Relaxed surfaces of CuGeAsTe (R3m)

Miller indices refer to the conventional cell with roughly a = 4.2 Å, c = 20.4 Å. A slab's termination, or an adsorbate's site, needn't be the most stable one. Unless it was free, the lattice is the bulk crystal's, which may come from another functional.

A (0001) slab (2 As, 2 Cu, 2 Ge and 2 Te atoms), relaxed in RPBE with the first 4 atoms held:
8
Lattice="4.2121 0 0 -2.1061 3.6478 0 0 0 25.5603" pbc="T T F"
As 0 0 5.835
Ge 2.106 1.216 6.849
Te 2.106 1.216 9.539
Cu 0 2.432 10.326
As 0 2.432 12.735
Ge 0 0 13.68
Te 0 0 16.42
Cu 2.106 1.216 16.602

A (0001) slab with H added as an adsorbate (6 As, 6 Cu, 6 Ge, 1 H and 6 Te atoms), relaxed in RPBE with the first 12 atoms held:
25
Lattice="0 7.2956 0 -6.3182 3.6478 0 0 0 25.5603" pbc="T T F"
Cu -2.106 1.216 6.432
Cu -4.212 4.864 6.432
Cu 0 4.864 6.432
Te 0 0 6.612
Te -2.106 3.648 6.612
Te -4.212 7.296 6.612
Ge 0 0 9.349
Ge -2.106 3.648 9.349
Ge -4.212 7.296 9.349
As -4.212 2.432 10.326
As 0 2.432 10.326
As -2.106 6.08 10.326
Cu -4.216 2.434 12.734
Cu 0 2.428 12.734
Cu -2.102 6.082 12.734
Te -2.115 1.221 13.496
Te -4.204 4.869 13.496
Te 0 4.854 13.496
Ge -2.266 1.308 16.175
Ge 0 4.679 16.175
Ge -4.052 4.956 16.175
As 0 0 16.699
As -2.106 3.648 17.274
As -4.212 7.296 17.274
H 0 0 18.239

A (0001) slab with H added as an adsorbate (6 As, 6 Cu, 6 Ge, 1 H and 6 Te atoms), relaxed in RPBE with the first 12 atoms held:
25
Lattice="0 7.2956 0 -6.3182 3.6478 0 0 0 25.5603" pbc="T T F"
As 0 0 5.835
As -2.106 3.648 5.835
As -4.212 7.296 5.835
Ge -2.106 1.216 6.849
Ge -4.212 4.864 6.849
Ge 0 4.864 6.849
Te -2.106 1.216 9.539
Te -4.212 4.864 9.539
Te 0 4.864 9.539
Cu -4.212 2.432 10.326
Cu 0 2.432 10.326
Cu -2.106 6.08 10.326
As 0 2.354 12.752
As -4.28 2.471 12.752
As -2.039 6.119 12.752
Ge -2.106 3.648 13.622
Ge -4.212 7.296 13.622
Ge 0 0 14.121
Te -2.106 3.648 16.328
Te -4.212 7.296 16.328
Cu -2.032 1.173 16.853
Cu -4.286 4.821 16.853
Cu 0 4.949 16.853
Te 0 0 17.812
H 0 0 19.51

A (0001) slab (6 As, 6 Cu, 6 Ge and 6 Te atoms), relaxed in RPBE with the first 12 atoms held:
24
Lattice="0 7.2956 0 -6.3182 3.6478 0 0 0 25.5603" pbc="T T F"
Cu -2.106 1.216 6.432
Cu -4.212 4.864 6.432
Cu 0 4.864 6.432
Te 0 0 6.612
Te -2.106 3.648 6.612
Te -4.212 7.296 6.612
Ge 0 0 9.349
Ge -2.106 3.648 9.349
Ge -4.212 7.296 9.349
As -4.212 2.432 10.326
As 0 2.432 10.326
As -2.106 6.08 10.326
Cu -4.212 2.432 12.733
Cu 0 2.432 12.733
Cu -2.106 6.08 12.733
Te -2.107 1.216 13.493
Te -4.211 4.864 13.493
Te 0 4.863 13.493
Ge -2.108 1.217 16.175
Ge -4.211 4.865 16.175
Ge 0 4.862 16.175
As 0 0 17.189
As -2.106 3.648 17.193
As -4.212 7.296 17.193

A (0001) slab with Cl added as an adsorbate (6 As, 1 Cl, 6 Cu, 6 Ge and 6 Te atoms), relaxed in RPBE with the first 12 atoms held:
25
Lattice="0 7.2956 0 -6.3182 3.6478 0 0 0 25.5603" pbc="T T F"
As 0 0 5.835
As -2.106 3.648 5.835
As -4.212 7.296 5.835
Ge -2.106 1.216 6.849
Ge -4.212 4.864 6.849
Ge 0 4.864 6.849
Te -2.106 1.216 9.539
Te -4.212 4.864 9.539
Te 0 4.864 9.539
Cu -4.212 2.432 10.326
Cu 0 2.432 10.326
Cu -2.106 6.08 10.326
As -0.006 2.434 12.733
As -2.106 6.08 12.73
As -4.214 9.723 12.731
Ge -6.309 3.653 13.721
Ge -2.121 3.656 13.725
Ge -4.212 7.281 13.724
Te -6.212 3.699 16.405
Te -2.182 3.696 16.42
Te -4.199 7.184 16.412
Cu -2.093 1.21 16.571
Cu -6.303 8.51 16.569
Cu -4.191 4.857 17.538
Cl -4.318 4.87 19.681

A (0001) slab with Cl added as an adsorbate (6 As, 1 Cl, 6 Cu, 6 Ge and 6 Te atoms), relaxed in RPBE with the first 12 atoms held:
25
Lattice="0 7.2956 0 -6.3182 3.6478 0 0 0 25.5603" pbc="T T F"
As 0 0 5.835
As -2.106 3.648 5.835
As -4.212 7.296 5.835
Ge -2.106 1.216 6.849
Ge -4.212 4.864 6.849
Ge 0 4.864 6.849
Te -2.106 1.216 9.539
Te -4.212 4.864 9.539
Te 0 4.864 9.539
Cu -4.212 2.432 10.326
Cu 0 2.432 10.326
Cu -2.106 6.08 10.326
As -0.001 2.478 12.72
As -2.146 6.057 12.72
As -4.171 2.408 12.77
Ge -0.019 0.011 13.52
Ge -2.074 3.675 13.831
Ge -4.219 7.254 13.831
Te -0.027 0.016 16.107
Cu -2.158 1.246 16.559
Te -1.948 3.746 16.588
Te -4.219 7.11 16.588
Cu -4.262 4.547 17.323
Cu -6.069 8.713 17.323
Cl -5.068 2.926 18.989

A (0001) slab with O added as an adsorbate (6 As, 6 Cu, 6 Ge, 1 O and 6 Te atoms), relaxed in RPBE with the first 18 atoms held:
25
Lattice="0 7.2956 0 -6.3182 3.6478 0 0 0 25.5603" pbc="T T F"
Cu -2.106 1.216 6.432
Cu -4.212 4.864 6.432
Cu 0 4.864 6.432
Te 0 0 6.612
Te -2.106 3.648 6.612
Te -4.212 7.296 6.612
Ge 0 0 9.349
Ge -2.106 3.648 9.349
Ge -4.212 7.296 9.349
As -4.212 2.432 10.326
As 0 2.432 10.326
As -2.106 6.08 10.326
Cu -4.212 2.432 12.734
Cu 0 2.432 12.734
Cu -2.106 6.08 12.734
Te -2.106 1.216 13.522
Te -4.212 4.864 13.522
Te 0 4.864 13.522
Ge -2.053 1.258 16.187
Ge -4.212 4.488 16.218
Ge -0.053 4.906 16.187
As -2.011 3.557 17.235
As -0.095 7.205 17.235
O -4.212 5.992 17.291
As -4.212 7.774 17.469

A (0001) slab with CO added as an adsorbate (6 As, 1 C, 6 Cu, 6 Ge, 1 O and 6 Te atoms), relaxed in RPBE with the first 18 atoms held:
26
Lattice="0 7.2956 0 -6.3182 3.6478 0 0 0 25.5603" pbc="T T F"
As 0 0 5.835
As -2.106 3.648 5.835
As -4.212 7.296 5.835
Ge -2.106 1.216 6.849
Ge -4.212 4.864 6.849
Ge 0 4.864 6.849
Te -2.106 1.216 9.539
Te -4.212 4.864 9.539
Te 0 4.864 9.539
Cu -4.212 2.432 10.326
Cu 0 2.432 10.326
Cu -2.106 6.08 10.326
As -4.212 2.432 12.734
As 0 2.432 12.734
As -2.106 6.08 12.734
Ge 0 0 13.711
Ge -2.106 3.648 13.711
Ge -4.212 7.296 13.711
Te -2.044 3.684 16.416
Te 0 7.225 16.418
Te -4.273 7.331 16.418
Cu -2.106 1.216 16.578
Cu -4.212 4.864 16.578
Cu 0.001 4.864 17.443
C -6.314 8.514 19.287
O -6.317 8.511 20.439

A (0001) slab with CO added as an adsorbate (6 As, 1 C, 6 Cu, 6 Ge, 1 O and 6 Te atoms), relaxed in RPBE with the first 18 atoms held:
26
Lattice="0 7.2956 0 -6.3182 3.6478 0 0 0 25.5603" pbc="T T F"
Cu -2.106 1.216 6.432
Cu -4.212 4.864 6.432
Cu 0 4.864 6.432
Te 0 0 6.612
Te -2.106 3.648 6.612
Te -4.212 7.296 6.612
Ge 0 0 9.349
Ge -2.106 3.648 9.349
Ge -4.212 7.296 9.349
As -4.212 2.432 10.326
As 0 2.432 10.326
As -2.106 6.08 10.326
Cu -4.212 2.432 12.734
Cu 0 2.432 12.734
Cu -2.106 6.08 12.734
Te -2.106 1.216 13.522
Te -4.212 4.864 13.522
Te 0 4.864 13.522
Ge -2.103 1.214 16.205
Ge -4.213 4.861 16.205
Ge -0.001 4.864 16.205
As -2.107 3.646 17.222
As -4.212 7.295 17.217
As -6.317 10.941 17.227
O -0.077 1.079 21.673
C -6.235 3.614 21.858

A (0001) slab with H added as an adsorbate (6 As, 6 Cu, 6 Ge, 1 H and 6 Te atoms), relaxed in RPBE with the first 18 atoms held:
25
Lattice="0 7.2956 0 -6.3182 3.6478 0 0 0 25.5603" pbc="T T F"
As 0 0 5.835
As -2.106 3.648 5.835
As -4.212 7.296 5.835
Ge -2.106 1.216 6.849
Ge -4.212 4.864 6.849
Ge 0 4.864 6.849
Te -2.106 1.216 9.539
Te -4.212 4.864 9.539
Te 0 4.864 9.539
Cu -4.212 2.432 10.326
Cu 0 2.432 10.326
Cu -2.106 6.08 10.326
As -4.212 2.432 12.734
As 0 2.432 12.734
As -2.106 6.08 12.734
Ge 0 0 13.711
Ge -2.106 3.648 13.711
Ge -4.212 7.296 13.711
Te -6.313 3.65 16.413
Te -4.208 7.299 16.413
Cu -2.101 1.289 16.921
Cu -4.147 4.832 16.921
Cu -0.055 4.832 16.928
Te -2.102 3.65 17.81
H -2.102 3.65 19.503

A (0001) slab with OH added as an adsorbate (6 As, 6 Cu, 6 Ge, 1 H, 1 O and 6 Te atoms), relaxed in RPBE with the first 18 atoms held:
26
Lattice="0 7.2956 0 -6.3182 3.6478 0 0 0 25.5603" pbc="T T F"
Cu -2.106 1.216 6.432
Cu -4.212 4.864 6.432
Cu 0 4.864 6.432
Te 0 0 6.612
Te -2.106 3.648 6.612
Te -4.212 7.296 6.612
Ge 0 0 9.349
Ge -2.106 3.648 9.349
Ge -4.212 7.296 9.349
As -4.212 2.432 10.326
As 0 2.432 10.326
As -2.106 6.08 10.326
Cu -4.212 2.432 12.734
Cu 0 2.432 12.734
Cu -2.106 6.08 12.734
Te -2.106 1.216 13.522
Te -4.212 4.864 13.522
Te 0 4.864 13.522
Ge 0 4.666 16.198
Ge -4.051 4.954 16.203
Ge -2.267 8.602 16.203
As 0 7.279 16.801
As -2.094 3.646 17.299
As -4.224 7.293 17.299
O 0 7.119 18.635
H 0 0.713 19.031

A (0001) slab with OH added as an adsorbate (6 As, 6 Cu, 6 Ge, 1 H, 1 O and 6 Te atoms), relaxed in RPBE with the first 18 atoms held:
26
Lattice="0 7.2956 0 -6.3182 3.6478 0 0 0 25.5603" pbc="T T F"
As 0 0 5.835
As -2.106 3.648 5.835
As -4.212 7.296 5.835
Ge -2.106 1.216 6.849
Ge -4.212 4.864 6.849
Ge 0 4.864 6.849
Te -2.106 1.216 9.539
Te -4.212 4.864 9.539
Te 0 4.864 9.539
Cu -4.212 2.432 10.326
Cu 0 2.432 10.326
Cu -2.106 6.08 10.326
As -4.212 2.432 12.734
As 0 2.432 12.734
As -2.106 6.08 12.734
Ge 0 0 13.711
Ge -2.106 3.648 13.711
Ge -4.212 7.296 13.711
O -0.357 7.09 15.462
H -5.995 3.834 16.068
Te -2.051 3.643 16.493
Te -4.189 7.345 16.493
Cu -1.854 1.094 17.177
Cu -6.298 8.791 17.177
Cu -4.28 4.824 17.251
Te -6.2 3.716 18.561

A (0001) slab with CO added as an adsorbate (6 As, 1 C, 6 Cu, 6 Ge, 1 O and 6 Te atoms), relaxed in RPBE with the first 12 atoms held:
26
Lattice="0 7.2956 0 -6.3182 3.6478 0 0 0 25.5603" pbc="T T F"
As 0 0 5.835
As -2.106 3.648 5.835
As -4.212 7.296 5.835
Ge -2.106 1.216 6.849
Ge -4.212 4.864 6.849
Ge 0 4.864 6.849
Te -2.106 1.216 9.539
Te -4.212 4.864 9.539
Te 0 4.864 9.539
Cu -4.212 2.432 10.326
Cu 0 2.432 10.326
Cu -2.106 6.08 10.326
As -4.189 2.445 12.729
As -0.001 2.404 12.729
As -2.131 6.094 12.729
Ge -2.081 3.663 13.693
Ge -4.24 7.311 13.691
Ge -0.001 7.265 13.692
Te -2.045 3.684 16.401
Te -0.002 7.222 16.399
Te -4.278 7.332 16.397
Cu -4.215 4.863 16.554
Cu -2.109 8.511 16.554
Cu -0.002 4.863 17.434
C -0.001 4.864 19.278
O -0.002 4.864 20.43
